Relaxed structures: Pmn21 Cu2CdSiS4(110) on P63mc ZnO(10-10)

1 cell of Cu2CdSiS4(110) on 4 of ZnO(10-10), with [001] along [1-210]; the film is strained by +4.8% and +3.9% in the plane and −4.0% along its normal. The learned potential PET-MAD placed the film on the substrate, for up to three pairs of terminations. DFT then relaxed up to 6 Å on each side of the interface, with the rest of the substrate held and the rest of the film rigid, and the same atoms of each slab alone.

The strained slab of Pmn21 Cu2CdSiS4(110) alone (10 Cd, 20 Cu, 40 S and 10 Si atoms), relaxed in r2SCAN+rVV10:
80
Lattice="6.4641 0 0 0 10.4037 0 0 0 35.84" pbc="T T F"
S 5.441 10.106 6.644
S 2.547 7.583 6.999
Cd 1.358 9.764 7.299
Cu 4.7 8.134 7.501
S 5.715 3.038 7.812
Si 4.928 1.115 8.183
S 2.731 1.278 8.215
Cu 1.403 3.118 8.364
S 5.962 6.664 8.656
Si 1.673 6.851 8.807
S 2.543 4.897 9.147
Cu 4.873 4.651 9.235
Cu 1.584 0.187 9.985
S 5.697 0.349 10.06
S 2.203 8.3 10.346
Cd 4.812 8.322 10.365
Cd 1.575 3.913 11.374
S 5.452 3.976 11.377
S 2.48 1.488 11.703
Cu 4.813 1.727 11.728
Cu 1.592 7.572 12.439
S 5.726 7.391 12.588
Si 4.875 5.416 12.877
S 2.713 5.582 12.981
S 5.949 0.625 13.452
Si 1.646 0.793 13.559
S 2.498 9.22 13.85
Cu 4.822 9.047 13.999
Cu 1.578 4.481 14.704
S 5.711 4.719 14.732
S 2.223 2.253 15.044
Cd 4.815 2.3 15.053
Cd 1.581 8.247 16.083
S 5.455 8.297 16.095
S 2.48 5.83 16.406
Cu 4.813 6.069 16.431
Cu 1.592 1.511 17.142
S 5.726 1.33 17.291
Si 4.875 9.758 17.579
S 2.713 9.924 17.684
S 5.949 4.967 18.154
Si 1.646 5.136 18.262
S 2.498 3.159 18.552
Cu 4.822 2.985 18.702
Cu 1.578 8.824 19.407
S 5.711 9.061 19.435
S 2.223 6.595 19.747
Cd 4.815 6.642 19.756
Cd 1.581 2.185 20.785
S 5.455 2.236 20.797
Cu 4.813 0.008 21.133
S 2.48 10.172 21.108
Cu 1.592 5.853 21.844
S 5.726 5.672 21.993
Si 4.875 3.697 22.282
S 2.713 3.863 22.387
S 5.949 9.309 22.857
Si 1.646 9.478 22.964
S 2.498 7.501 23.255
Cu 4.822 7.327 23.404
Cu 1.578 2.762 24.109
S 5.711 3 24.137
S 2.216 0.523 24.46
Cd 4.811 0.582 24.456
Cd 1.578 6.542 25.469
S 5.43 6.583 25.491
S 2.468 4.126 25.782
Cu 4.827 4.318 25.856
Cu 1.66 10.267 26.602
S 5.775 9.985 26.686
Si 4.892 8.041 27.03
S 2.725 8.23 27.177
Cu 4.636 1.353 27.474
S 5.962 3.197 27.621
Si 1.688 3.366 27.664
S 2.487 1.451 28.044
Cu 1.454 6.752 28.322
Cd 4.6 5.119 28.555
S 5.774 7.315 28.837
S 2.202 4.795 29.184
